Relaxed structures from a DFT study of Ar on Ir's site at the 1/2⟨110⟩ edge dislocation in Ir (Fm-3m)

They can include metastable forms and reference structures, such as a clean host or a free molecule. Learned potentials proposed many of the starting structures, and made any amorphous part.

The defect in the perfect supercell (ArIr287), relaxed in PBEsol with the first 48 atoms held:
288
Lattice="21.6691 0 0 10.8345 19.9043 0 0 0 9.383" pbc="T T T"
Ir 5.417 6.635 0
Ir 8.126 6.635 0
Ir 10.835 6.635 0
Ir 13.543 6.635 0
Ir 9.48 2.212 0.782
Ir 17.606 8.846 0.782
Ir 20.315 8.846 0.782
Ir 23.023 8.846 0.782
Ir 20.315 15.481 0.782
Ir 8.126 4.423 1.564
Ir 10.835 4.423 1.564
Ir 18.96 11.058 1.564
Ir 21.669 11.058 1.564
Ir 9.48 0 2.346
Ir 6.772 6.635 2.346
Ir 9.48 6.635 2.346
Ir 12.189 6.635 2.346
Ir 20.315 13.27 2.346
Ir 16.252 8.846 3.128
Ir 18.96 8.846 3.128
Ir 21.669 8.846 3.128
Ir 24.378 8.846 3.128
Ir 9.48 4.423 3.91
Ir 20.315 11.058 3.91
Ir 5.417 6.635 4.692
Ir 8.126 6.635 4.692
Ir 10.835 6.635 4.692
Ir 13.543 6.635 4.692
Ir 9.48 2.212 5.473
Ir 17.606 8.846 5.473
Ir 20.315 8.846 5.473
Ir 23.023 8.846 5.473
Ir 20.315 15.481 5.473
Ir 8.126 4.423 6.255
Ir 10.835 4.423 6.255
Ir 18.96 11.058 6.255
Ir 21.669 11.058 6.255
Ir 9.48 0 7.037
Ir 6.772 6.635 7.037
Ir 9.48 6.635 7.037
Ir 12.189 6.635 7.037
Ir 20.315 13.27 7.037
Ir 16.252 8.846 7.819
Ir 18.96 8.846 7.819
Ir 21.669 8.846 7.819
Ir 24.378 8.846 7.819
Ir 9.48 4.423 8.601
Ir 20.315 11.058 8.601
Ir 2.718 0.005 0
Ir 5.423 0.003 0.002
Ir 8.128 0 -0.001
Ir 10.832 -0.001 -0.001
Ir 13.537 0.004 0.003
Ir 16.242 0.004 -0.001
Ir 0.036 0.061 0.019
Ir 18.925 0.059 0.019
Ir 16.25 6.636 0.001
Ir 18.96 6.637 -0.001
Ir 21.67 6.638 0
Ir 24.38 6.637 0.001
Ir 8.123 13.258 0.003
Ir 10.837 13.259 0.003
Ir 13.546 13.268 0.002
Ir 16.253 13.269 0
Ir 18.962 13.269 -0.001
Ir 21.668 13.269 -0.001
Ir 24.376 13.268 0
Ir 27.083 13.267 0.001
Ir 1.363 2.227 0.786
Ir 4.069 2.215 0.783
Ir 6.772 2.213 0.783
Ir 12.187 2.213 0.782
Ir 14.891 2.215 0.784
Ir 17.596 2.226 0.786
Ir 20.314 2.222 0.783
Ir 6.771 8.845 0.783
Ir 9.481 8.844 0.782
Ir 12.19 8.845 0.784
Ir 14.897 8.845 0.783
Ir 25.732 8.846 0.783
Ir 9.479 15.422 0.825
Ir 12.171 15.493 0.77
Ir 14.901 15.48 0.781
Ir 17.608 15.48 0.782
Ir 23.022 15.48 0.782
Ir 25.729 15.479 0.781
Ir 28.458 15.493 0.771
Ir 2.707 4.42 1.562
Ir 5.419 4.427 1.565
Ir 13.542 4.426 1.565
Ir 16.253 4.419 1.562
Ir 18.961 4.431 1.564
Ir 21.669 4.432 1.564
Ir 8.124 11.051 1.566
Ir 10.836 11.051 1.566
Ir 13.544 11.057 1.564
Ir 16.253 11.056 1.563
Ir 24.377 11.056 1.564
Ir 27.085 11.057 1.563
Ir 10.87 17.694 1.619
Ir 13.549 17.692 1.573
Ir 16.26 17.693 1.567
Ir 18.963 17.693 1.563
Ir 21.666 17.693 1.564
Ir 24.369 17.692 1.568
Ir 27.079 17.694 1.576
Ir 29.758 17.692 1.621
Ir 1.362 0.008 2.346
Ir 4.068 0.002 2.346
Ir 6.775 0.002 2.346
Ir 12.185 0.001 2.346
Ir 14.892 0.003 2.347
Ir 17.598 0.008 2.347
Ir 4.065 6.637 2.347
Ir 14.896 6.636 2.347
Ir 17.605 6.636 2.346
Ir 20.315 6.637 2.344
Ir 23.026 6.636 2.346
Ir 12.192 13.268 2.346
Ir 14.9 13.268 2.346
Ir 17.608 13.269 2.345
Ir 23.022 13.269 2.345
Ir 25.731 13.268 2.346
Ir 28.438 13.267 2.347
Ir 31.149 19.891 2.323
Ir 9.482 13.255 2.356
Ir 2.714 2.216 3.131
Ir 5.42 2.213 3.128
Ir 8.126 2.212 3.128
Ir 10.833 2.212 3.128
Ir 13.54 2.213 3.129
Ir 16.246 2.215 3.132
Ir 18.959 2.217 3.123
Ir 21.67 2.217 3.124
Ir 5.418 8.849 3.129
Ir 8.127 8.844 3.129
Ir 10.833 8.844 3.13
Ir 13.542 8.848 3.13
Ir 10.837 15.476 3.134
Ir 13.55 15.476 3.123
Ir 16.255 15.479 3.126
Ir 18.962 15.481 3.127
Ir 21.668 15.481 3.127
Ir 24.374 15.479 3.126
Ir 27.08 15.477 3.125
Ir 29.792 15.474 3.135
Ir 4.065 4.426 3.909
Ir 6.772 4.423 3.91
Ir 12.188 4.423 3.91
Ir 14.895 4.425 3.91
Ir 17.604 4.427 3.91
Ir 20.315 4.42 3.911
Ir 23.025 4.426 3.91
Ir 6.77 11.055 3.909
Ir 9.48 11.061 3.908
Ir 12.191 11.054 3.909
Ir 14.9 11.056 3.909
Ir 17.607 11.058 3.909
Ir 23.023 11.058 3.909
Ir 25.73 11.055 3.91
Ir 12.21 17.692 3.909
Ir 14.91 17.694 3.91
Ir 17.608 17.693 3.909
Ir 20.315 17.693 3.91
Ir 23.022 17.692 3.91
Ir 25.72 17.692 3.91
Ir 28.42 17.694 3.911
Ir 31.149 17.693 3.91
Ir 0.003 0.007 4.684
Ir 2.715 0.004 4.695
Ir 5.421 0.003 4.693
Ir 8.127 0.001 4.692
Ir 10.833 0.001 4.692
Ir 13.54 0.002 4.693
Ir 16.245 0.005 4.696
Ir 18.958 0.006 4.685
Ir 16.253 6.633 4.69
Ir 18.962 6.637 4.69
Ir 21.668 6.637 4.69
Ir 24.377 6.632 4.69
Ir 8.125 13.264 4.695
Ir 10.836 13.264 4.696
Ir 13.549 13.266 4.687
Ir 16.255 13.268 4.69
Ir 18.962 13.269 4.691
Ir 21.669 13.269 4.691
Ir 24.375 13.268 4.691
Ir 27.081 13.265 4.688
Ir 1.357 2.214 5.472
Ir 4.064 2.213 5.473
Ir 6.773 2.212 5.474
Ir 12.188 2.212 5.475
Ir 14.895 2.214 5.474
Ir 17.603 2.213 5.473
Ir 20.314 2.227 5.463
Ir 6.77 8.845 5.474
Ir 9.48 8.844 5.475
Ir 12.19 8.845 5.474
Ir 14.899 8.845 5.472
Ir 25.73 8.844 5.473
Ir 9.481 15.494 5.496
Ir 12.197 15.473 5.473
Ir 14.904 15.478 5.473
Ir 17.61 15.48 5.473
Ir 23.02 15.479 5.473
Ir 25.727 15.479 5.473
Ir 28.433 15.474 5.474
Ir 10.872 17.694 6.198
Ir 13.55 17.692 6.243
Ir 27.081 17.693 6.246
Ir 29.76 17.692 6.201
Ir 2.71 4.424 6.256
Ir 5.418 4.425 6.255
Ir 13.542 4.425 6.256
Ir 16.251 4.424 6.256
Ir 18.959 4.43 6.254
Ir 21.671 4.429 6.254
Ir 8.126 11.049 6.256
Ir 10.834 11.05 6.256
Ir 13.542 11.062 6.258
Ir 16.253 11.055 6.254
Ir 24.376 11.054 6.254
Ir 27.088 11.062 6.258
Ir 16.26 17.693 6.251
Ir 18.964 17.692 6.255
Ir 21.667 17.692 6.256
Ir 24.37 17.692 6.252
Ir 4.066 0.002 7.038
Ir 6.773 0.001 7.037
Ir 12.187 0.001 7.037
Ir 14.894 0.001 7.038
Ir 20.316 0.059 6.995
Ir 4.063 6.635 7.037
Ir 14.898 6.636 7.037
Ir 17.605 6.636 7.036
Ir 20.314 6.637 7.037
Ir 23.024 6.636 7.036
Ir 9.481 13.259 7.037
Ir 12.2 13.255 7.033
Ir 14.904 13.266 7.036
Ir 17.608 13.268 7.037
Ir 23.023 13.269 7.036
Ir 25.726 13.266 7.036
Ir 28.431 13.254 7.033
Ir 12.172 19.892 7.048
Ir 28.458 19.892 7.05
Ir 2.712 2.214 7.818
Ir 5.419 2.213 7.819
Ir 8.127 2.212 7.82
Ir 10.833 2.212 7.82
Ir 13.542 2.212 7.819
Ir 16.249 2.213 7.817
Ir 18.958 2.221 7.817
Ir 21.672 2.222 7.816
Ir 5.415 8.844 7.818
Ir 8.125 8.843 7.819
Ir 10.835 8.844 7.82
Ir 13.545 8.845 7.818
Ir 10.871 15.42 7.8
Ir 29.758 15.419 7.801
Ir 13.553 15.477 7.82
Ir 16.258 15.477 7.817
Ir 18.963 15.482 7.82
Ir 21.667 15.481 7.82
Ir 24.372 15.478 7.817
Ir 27.077 15.477 7.82
Ir 4.065 4.424 8.6
Ir 6.772 4.423 8.601
Ir 12.188 4.423 8.601
Ir 14.896 4.424 8.6
Ir 17.604 4.43 8.599
Ir 20.315 4.427 8.6
Ir 23.026 4.431 8.6
Ir 6.769 11.05 8.602
Ir 9.48 11.053 8.602
Ir 12.191 11.051 8.603
Ir 14.899 11.057 8.602
Ir 17.607 11.058 8.601
Ir 23.023 11.058 8.601
Ir 25.73 11.057 8.602
Ir 12.266 17.693 8.6
Ir 14.918 17.692 8.599
Ir 17.599 17.693 8.601
Ir 20.315 17.693 8.601
Ir 23.031 17.693 8.601
Ir 25.712 17.693 8.603
Ir 28.364 17.692 8.603
Ar 31.151 17.69 8.6
